Relaxed point defects in Li4Ca4Sb3As (P-62m)

Each is one defect in a periodic cell, named by the atoms that it adds and removes. Nearby atoms may have rearranged, and its site needn't be the most stable one. Unless it was free, the lattice is the bulk crystal's, which may come from another functional.

Sb in place of one Li atom (As18Ca72Li71Sb55, charge +3, atomic moments summing to 0.5 μB), relaxed in r2SCAN+rVV10:
216
Lattice="14.9336 0 -8.9392 -7.4668 12.9329 -8.9392 7.4668 12.9329 8.9392" pbc="T T T"
Ca 4.231 12.934 -15.659
Ca 9.09 10.134 -15.591
Sb 7.447 12.937 -15.565
Ca 9.087 15.742 -15.589
Li 10.372 7.906 -13.377
Li 1.711 12.938 -13.414
Li 9.321 12.938 -13.374
Li 10.374 17.968 -13.377
Li 6.557 11.297 -13.32
Li 6.556 14.577 -13.319
Ca -2.868 12.935 -11.276
Ca 12.721 3.869 -11.18
Ca 8.193 6.449 -11.165
As 11.217 6.482 -11.17
Ca 5.253 9.08 -11.16
Ca 12.752 9.082 -11.155
Ca 9.068 10.198 -11.16
Ca 1.525 10.293 -11.188
As 0.084 12.938 -11.189
Ca 4.313 12.934 -11.185
Sb 7.479 12.937 -11.208
Ca 1.518 15.586 -11.186
Ca 9.065 15.677 -11.16
Ca 5.256 16.797 -11.16
Ca 12.756 16.794 -11.155
Ca 8.193 19.419 -11.166
As 11.219 19.393 -11.17
Ca 12.719 22.009 -11.18
Ca 11.938 12.936 -11.148
Li 13.982 1.613 -8.942
Sb 11.195 2.19 -8.945
Sb 7.486 4.32 -8.942
Li 10.358 5.004 -8.941
Li 5.466 6.475 -8.939
Li 12.927 6.481 -8.933
Li 10.38 7.933 -8.936
Li 2.912 7.95 -8.938
Sb 7.478 8.598 -8.942
Sb -0.091 8.686 -8.943
Sb -3.542 10.751 -8.941
Sb 3.711 10.759 -8.946
Sb 11.248 10.769 -8.94
Li 6.58 11.378 -8.945
Li -0.725 11.508 -8.939
Li 14.1 11.453 -8.93
Sb -5.654 12.941 -8.944
Li 1.765 12.938 -8.941
Li 9.283 12.938 -8.941
Li -0.725 14.366 -8.939
Li 14.099 14.42 -8.93
Li 6.579 14.496 -8.945
Sb -3.541 15.123 -8.941
Sb 3.709 15.116 -8.946
Sb 11.248 15.105 -8.94
Sb 7.479 17.276 -8.943
Li 2.91 17.923 -8.938
Li 10.381 17.94 -8.936
Li 5.466 19.401 -8.939
Li 12.927 19.395 -8.933
Li 10.358 20.87 -8.941
Sb 7.485 21.553 -8.943
Sb 11.197 23.686 -8.944
Li 13.983 24.259 -8.942
Ca 8.98 2.658 -6.719
Ca 5.282 3.88 -6.722
Ca 12.723 3.871 -6.699
Ca 0.709 6.496 -6.711
As 3.727 6.482 -6.714
Ca 8.205 6.464 -6.716
As 11.222 6.479 -6.708
Ca 15.646 6.496 -6.695
Ca 5.272 9.113 -6.703
Ca 12.739 9.09 -6.698
Ca 9.064 10.212 -6.702
Ca 1.531 10.301 -6.692
Ca 16.447 10.313 -6.7
As 0.08 12.938 -6.696
Ca 4.319 12.934 -6.697
Sb 7.473 12.938 -6.714
Ca 11.919 12.934 -6.697
As 14.96 12.937 -6.7
Ca 1.524 15.578 -6.693
Ca 16.44 15.564 -6.7
Ca 9.06 15.664 -6.703
Ca 5.275 16.763 -6.703
Ca 12.745 16.786 -6.699
Ca 0.708 19.37 -6.712
As 3.725 19.392 -6.713
Ca 8.206 19.405 -6.716
As 11.224 19.396 -6.708
Ca 15.645 19.371 -6.696
Ca 5.278 21.993 -6.723
Ca 12.721 22.006 -6.699
Ca 8.985 23.219 -6.719
Ca -2.171 9.048 -6.604
Ca -2.871 12.936 -6.607
Ca -2.166 16.831 -6.602
Li 6.674 1.503 -4.517
Sb 3.789 2.169 -4.478
Sb 11.198 2.183 -4.483
Sb 7.499 4.327 -4.492
Sb 0.008 4.356 -4.476
Sb 14.943 4.351 -4.461
Li 10.363 5.005 -4.475
Li 2.903 5.051 -4.501
Li 5.466 6.5 -4.501
Li 12.922 6.482 -4.467
Li 10.37 7.931 -4.469
Li 17.813 7.949 -4.462
Li 2.893 7.962 -4.47
Sb 0.031 8.618 -4.45
Sb 7.482 8.593 -4.47
Sb 14.95 8.623 -4.466
Sb -3.68 10.778 -4.464
Sb 3.727 10.762 -4.461
Sb 11.246 10.768 -4.466
Sb 18.667 10.755 -4.464
Li 6.588 11.385 -4.464
Li 14.091 11.45 -4.468
Li 1.726 12.938 -4.452
Li 9.279 12.938 -4.466
Li 16.609 12.938 -4.481
Li 14.09 14.422 -4.468
Li 6.587 14.489 -4.464
Sb -3.679 15.097 -4.462
Sb 3.725 15.112 -4.461
Sb 11.245 15.107 -4.465
Sb 18.665 15.118 -4.464
Sb 7.483 17.281 -4.47
Sb 14.951 17.251 -4.466
Li 2.894 17.912 -4.47
Li 10.372 17.942 -4.469
Li 17.814 17.925 -4.463
Li 5.467 19.377 -4.501
Li 12.922 19.395 -4.467
Li 2.902 20.823 -4.501
Li 10.362 20.869 -4.475
Sb 0.008 21.516 -4.476
Sb 7.498 21.547 -4.492
Sb 14.942 21.522 -4.462
Sb 3.789 23.705 -4.478
Sb 11.201 23.691 -4.483
Li 6.674 24.37 -4.519
Li -2.008 6.47 -4.441
Li -0.791 11.444 -4.423
Li -0.792 14.429 -4.423
Sb 0.031 17.255 -4.449
Li -2.008 19.407 -4.44
Ca 1.618 2.807 -2.289
Ca 5.3 3.907 -2.341
Ca 5.296 21.972 -2.339
Ca 1.623 23.067 -2.289
As 3.736 6.447 -2.239
Ca 0.723 6.494 -2.226
Ca 8.176 6.453 -2.239
As 11.191 6.468 -2.229
Ca 5.267 9.096 -2.235
Ca 12.733 9.077 -2.235
Ca 9.064 10.203 -2.233
Ca 1.531 10.311 -2.219
Ca 16.441 10.297 -2.239
As 0.034 12.937 -2.229
Ca 4.334 12.935 -2.223
Sb 7.486 12.938 -2.218
Ca 11.924 12.934 -2.236
As 14.979 12.938 -2.233
Ca 19.155 12.933 -2.233
Ca 1.525 15.566 -2.218
Ca 16.435 15.58 -2.239
Ca 9.06 15.673 -2.233
Ca 5.27 16.78 -2.235
Ca 12.739 16.798 -2.234
Ca 0.723 19.372 -2.225
As 3.735 19.429 -2.239
Ca 8.177 19.414 -2.24
As 11.193 19.407 -2.228
Sb 0.046 4.31 0.002
Sb 7.374 4.257 -0.002
Li 2.909 5.063 0.001
Li 5.442 6.456 -0.006
Li 10.372 7.917 -0.003
Li 2.882 7.965 0.001
Sb 0.021 8.616 0.007
Sb 7.473 8.571 0.004
Sb 3.73 10.757 0.011
Sb 11.248 10.764 0.004
Li 6.584 11.373 0.008
Li 14.098 11.443 -0.009
Li 1.697 12.938 0.009
Li 9.289 12.938 0.003
Li 16.597 12.938 -0.006
Li 14.098 14.43 -0.008
Li 6.582 14.501 0.009
Sb 3.728 15.117 0.011
Sb 11.249 15.111 0.004
Sb 0.021 17.257 0.007
Sb 7.474 17.303 0.004
Li 2.883 17.908 0.001
Li 10.374 17.957 -0.004
Li 5.442 19.421 -0.007
Li 2.908 20.809 0.001
Sb 0.046 21.564 0.001
As 3.73 6.435 2.242
Ca 5.246 9.064 2.221
Ca 9.068 10.19 2.22
Ca 4.32 12.934 2.24
Ca 11.944 12.936 2.209
As 14.989 12.938 2.23
Ca 9.066 15.685 2.219
Ca 5.249 16.812 2.222
As 3.73 19.44 2.242
Sb 7.49 12.938 2.266
Li 6.556 11.294 4.374
Li 9.323 12.937 4.431
Li 6.555 14.578 4.374
Sb 7.441 12.935 6.618

One Li vacancy (As18Ca72Li71Sb54, charge -1), relaxed in r2SCAN+rVV10:
215
Lattice="14.9336 0 -8.9392 -7.4668 12.9329 -8.9392 7.4668 12.9329 8.9392" pbc="T T T"
Ca 9.041 10.196 -15.643
Ca 4.308 12.932 -15.633
Sb 7.463 12.933 -15.641
Ca 9.041 15.669 -15.643
Li 10.364 7.924 -13.409
Sb 11.208 10.755 -13.394
Li 6.555 11.389 -13.392
Li 1.645 12.934 -13.416
Li 9.246 12.933 -13.394
Li 6.556 14.477 -13.392
Sb 11.208 15.111 -13.394
Li 10.363 17.942 -13.409
As -0.1 12.934 -11.281
Ca 12.72 3.841 -11.178
Ca 8.182 6.449 -11.173
As 11.204 6.469 -11.177
Ca 5.257 9.078 -11.165
Ca 12.732 9.078 -11.181
Ca 9.033 10.198 -11.164
Ca -3.054 12.933 -11.192
Sb 7.456 12.933 -11.16
Ca 11.89 12.933 -11.166
Ca 9.033 15.668 -11.164
Ca 5.259 16.788 -11.165
Ca 12.732 16.787 -11.181
Ca 8.183 19.416 -11.172
As 11.205 19.398 -11.177
Ca 12.72 22.024 -11.178
Ca 1.483 10.403 -11.126
Ca 4.271 12.932 -11.091
Ca 1.483 15.464 -11.126
Li 14.037 1.551 -8.939
Sb 11.177 2.173 -8.94
Sb 14.927 4.345 -8.941
Li 10.346 4.98 -8.937
Li 5.452 6.459 -8.937
Li 12.916 6.464 -8.94
Li 10.368 7.912 -8.938
Li 2.89 7.955 -8.94
Sb 0.006 8.638 -8.941
Sb 7.494 8.566 -8.936
Sb 3.763 10.69 -8.937
Sb -3.717 10.767 -8.94
Sb 11.23 10.758 -8.936
Li 6.573 11.356 -8.934
Li 14.075 11.45 -8.937
Li -0.79 11.532 -8.941
Li -5.675 12.933 -8.939
Li 9.253 12.933 -8.935
Li -0.791 14.335 -8.94
Li 14.075 14.416 -8.937
Li 6.574 14.51 -8.934
Sb 11.23 15.108 -8.936
Sb 3.764 15.176 -8.937
Sb 0.005 17.228 -8.941
Sb 7.496 17.299 -8.935
Li 2.89 17.911 -8.94
Li 10.368 17.954 -8.938
Li 5.452 19.407 -8.937
Li 12.916 19.403 -8.94
Li 10.347 20.886 -8.937
Sb 14.927 21.521 -8.941
Sb 11.177 23.693 -8.941
Li 14.037 24.314 -8.939
Ca 1.481 10.401 -6.753
Ca 4.274 12.932 -6.781
Ca 1.481 15.466 -6.752
Ca 8.964 2.617 -6.699
Ca 5.267 3.845 -6.7
Ca 12.717 3.83 -6.692
As 3.736 6.436 -6.704
Ca 8.184 6.442 -6.696
Ca 0.719 6.497 -6.71
As 11.206 6.465 -6.701
Ca 15.645 6.479 -6.706
Ca -2.196 9.12 -6.706
Ca 5.256 9.071 -6.71
Ca 12.73 9.071 -6.706
Ca 9.038 10.194 -6.706
Ca 16.432 10.303 -6.708
Ca -3.054 12.933 -6.687
Sb 7.464 12.933 -6.707
Ca 11.895 12.932 -6.706
As 14.94 12.933 -6.701
Ca 16.432 15.563 -6.708
Ca 9.038 15.671 -6.705
Ca -2.196 16.745 -6.706
Ca 5.258 16.795 -6.71
Ca 12.729 16.795 -6.706
Ca 0.719 19.369 -6.71
As 3.736 19.43 -6.703
Ca 8.184 19.423 -6.696
As 11.205 19.401 -6.701
Ca 15.645 19.386 -6.706
Ca 5.267 22.02 -6.7
Ca 12.716 22.035 -6.692
Ca 8.964 23.249 -6.7
As -0.1 12.934 -6.599
Li 6.583 1.468 -4.477
Sb 3.739 2.176 -4.485
Sb 11.169 2.164 -4.451
Sb -0.007 4.35 -4.475
Sb 7.479 4.296 -4.46
Sb 14.931 4.345 -4.468
Li 2.898 5.011 -4.476
Li 5.45 6.447 -4.465
Li -2.014 6.48 -4.48
Li 12.914 6.467 -4.468
Li 10.366 7.914 -4.468
Li 17.817 7.945 -4.474
Li 2.875 7.959 -4.49
Sb 0.009 8.632 -4.482
Sb 7.465 8.582 -4.469
Sb 14.939 8.621 -4.472
Sb 3.701 10.764 -4.487
Sb 11.228 10.76 -4.473
Sb 18.644 10.757 -4.476
Li 6.555 11.385 -4.483
Li 14.077 11.449 -4.473
Li -0.885 11.465 -4.463
Li 1.644 12.934 -4.463
Li 9.254 12.933 -4.475
Li 16.611 12.933 -4.474
Li -0.884 14.402 -4.462
Li 14.077 14.417 -4.473
Li 6.556 14.481 -4.483
Sb 3.701 15.101 -4.487
Sb 11.228 15.106 -4.473
Sb 18.644 15.109 -4.475
Sb 0.009 17.234 -4.481
Sb 14.939 17.245 -4.472
Sb 7.466 17.284 -4.469
Li 2.875 17.907 -4.49
Li 17.816 17.921 -4.474
Li 10.366 17.952 -4.468
Li -2.014 19.386 -4.48
Li 5.451 19.42 -4.465
Li 12.913 19.399 -4.468
Li 2.898 20.855 -4.476
Sb -0.008 21.516 -4.476
Sb 14.93 21.52 -4.468
Sb 7.478 21.569 -4.46
Sb 3.739 23.69 -4.485
Sb 11.169 23.702 -4.451
Li 6.583 24.398 -4.477
Li 10.341 4.964 -4.45
Li 10.342 20.901 -4.45
Ca 1.577 2.743 -2.237
Ca 5.271 3.813 -2.238
As 3.734 6.446 -2.239
Ca 8.185 6.436 -2.235
Ca 0.713 6.486 -2.246
As 11.204 6.493 -2.238
Ca 5.248 9.084 -2.249
Ca 12.732 9.079 -2.236
Ca 9.039 10.184 -2.239
Ca 1.492 10.311 -2.244
Ca 16.435 10.305 -2.237
As -0.004 12.933 -2.207
Ca 4.309 12.932 -2.249
Sb 7.467 12.933 -2.24
Ca 11.896 12.933 -2.24
As 14.939 12.933 -2.245
Ca 19.248 12.932 -2.239
Ca 1.492 15.554 -2.243
Ca 16.435 15.561 -2.237
Ca 9.04 15.681 -2.239
Ca 5.25 16.782 -2.249
Ca 12.732 16.786 -2.236
Ca 0.713 19.379 -2.246
As 3.734 19.421 -2.239
Ca 8.186 19.428 -2.235
As 11.204 19.374 -2.238
Ca 5.271 22.052 -2.237
Ca 1.576 23.122 -2.238
Sb 3.75 2.165 -0.001
Li 2.9 5.003 -0.003
Li 5.45 6.444 -0.006
Li 2.881 7.94 -0.006
Li 10.368 7.918 -0.003
Sb 0.003 8.619 -0.002
Sb 7.459 8.578 -0.006
Sb 14.938 8.627 -0.001
Sb 3.708 10.754 -0.005
Sb 11.224 10.761 -0.006
Li 6.568 11.377 -0.008
Li 14.075 11.452 -0.005
Li 1.674 12.933 0
Li 9.258 12.933 -0.007
Li 16.608 12.933 -0.006
Li 14.076 14.415 -0.005
Li 6.568 14.489 -0.008
Sb 3.708 15.111 -0.005
Sb 11.224 15.104 -0.006
Sb 0.003 17.247 -0.003
Sb 14.938 17.239 -0.001
Sb 7.459 17.288 -0.006
Li 2.881 17.926 -0.006
Li 10.368 17.948 -0.003
Li 5.45 19.423 -0.005
Li 2.901 20.863 -0.002
As 3.734 6.447 2.231
Ca 5.252 9.08 2.228
Ca 9.037 10.181 2.225
Ca 4.313 12.933 2.227
Sb 7.466 12.935 2.225
Ca 11.89 12.933 2.226
As 14.928 12.933 2.204
Ca 9.038 15.686 2.225
Ca 5.252 16.785 2.228
As 3.734 19.42 2.231
Li 6.572 11.379 4.462
Li 9.253 12.934 4.458
Li 6.572 14.487 4.463
Sb 7.467 12.933 6.7

Li in place of one Ca atom (As18Ca71Li73Sb54, charge -1), relaxed in r2SCAN+rVV10:
216
Lattice="14.9336 0 -8.9392 -7.4668 12.9329 -8.9392 7.4668 12.9329 8.9392" pbc="T T T"
Ca 9.041 10.216 -15.648
Ca 4.318 12.938 -15.642
Sb 7.47 12.951 -15.644
Ca 9.104 15.698 -15.642
Li 10.414 17.928 -13.465
Li 10.367 7.925 -13.414
Li 6.574 11.393 -13.412
Li 1.675 12.936 -13.406
Li 9.276 12.96 -13.414
Li 6.577 14.494 -13.412
Ca 12.729 3.836 -11.168
Ca 8.181 6.455 -11.176
As 11.199 6.472 -11.175
Ca 5.252 9.101 -11.177
Ca 12.725 9.088 -11.179
Ca 9.045 10.212 -11.181
Ca 1.497 10.308 -11.175
Ca -3.027 12.944 -11.152
As 0.009 12.925 -11.177
Ca 4.302 12.938 -11.17
Sb 7.46 12.94 -11.175
Ca 11.911 12.946 -11.198
Ca 1.484 15.559 -11.151
Ca 9.056 15.678 -11.198
Ca 5.251 16.772 -11.174
Ca 12.726 16.793 -11.186
Ca 8.185 19.406 -11.183
As 11.196 19.393 -11.172
Ca 12.716 22.012 -11.183
Li 14.051 1.559 -8.933
Sb 11.177 2.176 -8.939
Sb 7.468 4.312 -8.943
Sb 14.929 4.345 -8.931
Li 10.347 4.984 -8.938
Li 5.446 6.469 -8.942
Li 12.918 6.469 -8.937
Li 10.363 7.92 -8.942
Li 2.874 7.951 -8.943
Sb 7.466 8.593 -8.943
Sb 14.925 8.625 -8.94
Sb -3.707 10.765 -8.935
Sb 3.709 10.755 -8.942
Sb 11.223 10.768 -8.943
Li 6.566 11.385 -8.942
Li 14.076 11.449 -8.944
Li -0.854 11.459 -8.933
Li 1.664 12.935 -8.935
Li 9.257 12.94 -8.944
Li -5.656 12.957 -8.935
Li 14.077 14.416 -8.941
Li -0.887 14.47 -8.881
Li 6.565 14.486 -8.94
Sb -3.685 15.121 -8.927
Sb 3.704 15.108 -8.933
Sb 11.227 15.103 -8.935
Sb -0.024 17.232 -8.927
Sb 14.935 17.243 -8.934
Sb 7.462 17.273 -8.942
Li 2.847 17.907 -8.933
Li 10.362 17.945 -8.942
Li 5.435 19.396 -8.942
Li 12.913 19.397 -8.942
Li 10.342 20.881 -8.942
Sb 14.93 21.524 -8.941
Sb 11.176 23.692 -8.94
Li 14.042 24.321 -8.94
Ca 8.972 2.626 -6.704
Ca 12.73 3.834 -6.701
Ca 5.258 3.856 -6.706
Ca 0.704 6.478 -6.704
As 3.728 6.464 -6.709
Ca 8.177 6.452 -6.704
As 11.194 6.472 -6.706
Ca 15.656 6.482 -6.703
Ca -2.2 9.095 -6.705
Ca 5.254 9.097 -6.704
Ca 12.719 9.081 -6.706
Ca 9.044 10.198 -6.704
Ca 1.502 10.296 -6.704
Ca 16.442 10.289 -6.705
As 0.028 12.894 -6.705
Ca 4.285 12.935 -6.705
Sb 7.457 12.929 -6.704
Ca 11.899 12.928 -6.705
As 14.941 12.929 -6.701
Ca -3.007 12.982 -6.705
Ca 1.439 15.561 -6.706
Ca 16.436 15.556 -6.704
Ca 9.034 15.665 -6.707
Ca 5.235 16.778 -6.708
Ca 12.725 16.79 -6.705
Li -2.278 16.912 -6.702
Ca 0.655 19.349 -6.703
As 3.716 19.409 -6.704
Ca 8.169 19.409 -6.707
As 11.193 19.397 -6.702
Ca 15.648 19.392 -6.706
Ca 5.248 22.005 -6.703
Ca 12.722 22.028 -6.706
Ca 8.965 23.24 -6.707
Li 6.609 1.484 -4.468
Sb 3.761 2.17 -4.473
Sb 11.172 2.177 -4.466
Sb -0.001 4.339 -4.467
Sb 7.467 4.309 -4.475
Sb 14.929 4.345 -4.473
Li 2.897 5.012 -4.467
Li 10.338 4.982 -4.464
Li -2.015 6.469 -4.467
Li 5.446 6.462 -4.467
Li 12.913 6.467 -4.471
Li 2.877 7.946 -4.465
Li 10.356 7.912 -4.464
Li 17.818 7.935 -4.486
Sb 0 8.615 -4.467
Sb 7.463 8.587 -4.467
Sb 14.925 8.625 -4.468
Sb -3.706 10.767 -4.477
Sb 3.71 10.753 -4.467
Sb 11.223 10.762 -4.467
Sb 18.64 10.767 -4.467
Li 6.564 11.376 -4.466
Li 14.076 11.445 -4.47
Li -0.852 11.458 -4.476
Li 1.663 12.933 -4.475
Li 9.253 12.931 -4.47
Li 16.611 12.93 -4.469
Li 14.076 14.415 -4.47
Li -0.887 14.47 -4.527
Li 6.56 14.482 -4.473
Sb -3.685 15.122 -4.48
Sb 3.702 15.108 -4.479
Sb 11.224 15.102 -4.468
Sb 18.644 15.11 -4.469
Sb -0.024 17.234 -4.48
Sb 14.936 17.246 -4.468
Sb 7.457 17.273 -4.471
Li 2.845 17.91 -4.479
Li 10.358 17.948 -4.471
Li 17.814 17.919 -4.469
Li -2.025 19.346 -4.536
Li 5.431 19.4 -4.471
Li 12.913 19.402 -4.47
Li 2.88 20.845 -4.476
Li 10.34 20.885 -4.471
Sb -0.009 21.526 -4.473
Sb 14.933 21.528 -4.471
Sb 7.464 21.555 -4.472
Sb 3.757 23.698 -4.467
Sb 11.175 23.693 -4.472
Li 6.606 24.383 -4.466
Ca 1.483 15.557 -2.258
Ca 0.693 19.377 -2.257
Ca 1.593 2.746 -2.209
Ca 5.26 3.856 -2.221
Ca 8.158 6.441 -2.211
Ca 0.721 6.476 -2.225
As 3.731 6.456 -2.236
As 11.191 6.473 -2.236
Ca 5.246 9.077 -2.225
Ca 12.717 9.071 -2.233
Ca 9.04 10.185 -2.228
Ca 1.499 10.302 -2.233
Ca 16.434 10.302 -2.237
As 0.011 12.924 -2.234
Ca 4.297 12.937 -2.241
Sb 7.463 12.93 -2.235
Ca 11.895 12.928 -2.234
As 14.937 12.935 -2.234
Ca 19.252 12.936 -2.234
Ca 16.438 15.559 -2.234
Ca 9.037 15.663 -2.237
Ca 5.236 16.775 -2.242
Ca 12.725 16.788 -2.237
As 3.727 19.41 -2.235
Ca 8.167 19.415 -2.237
As 11.195 19.396 -2.238
Ca 5.257 22.017 -2.232
Ca 1.574 23.13 -2.235
Li 2.884 7.934 0.017
Li 10.346 7.905 0.01
Sb 7.458 8.592 0.008
Sb 14.929 8.619 0
Sb 3.707 10.766 -0.001
Sb 11.224 10.76 0.001
Li 6.564 11.377 0.002
Li 14.074 11.446 0
Li 1.675 12.932 -0.004
Li 9.255 12.93 0.001
Li 16.612 12.933 -0.001
Li 14.076 14.417 -0.001
Li 6.565 14.483 -0.003
Sb 3.703 15.112 -0.003
Sb 11.224 15.102 -0.003
Sb 7.459 17.272 -0.003
Li 2.87 17.92 -0.006
Li 10.358 17.948 -0.002
Li 5.443 19.403 -0.002
Li 2.893 20.855 -0.002
Sb 7.467 21.55 -0.002
Li 2.948 4.994 0.059
Li 5.441 6.412 0.067
As 3.712 6.492 2.235
Ca 5.239 9.082 2.236
Ca 9.041 10.183 2.238
Ca 4.307 12.938 2.233
Sb 7.465 12.933 2.234
Ca 11.896 12.927 2.236
As 14.938 12.934 2.23
Ca 9.04 15.666 2.235
Ca 5.25 16.772 2.235
As 3.735 19.408 2.235
Li 6.568 11.381 4.469
Li 9.262 12.937 4.473
Li 6.577 14.486 4.473
Sb 7.469 12.939 6.705
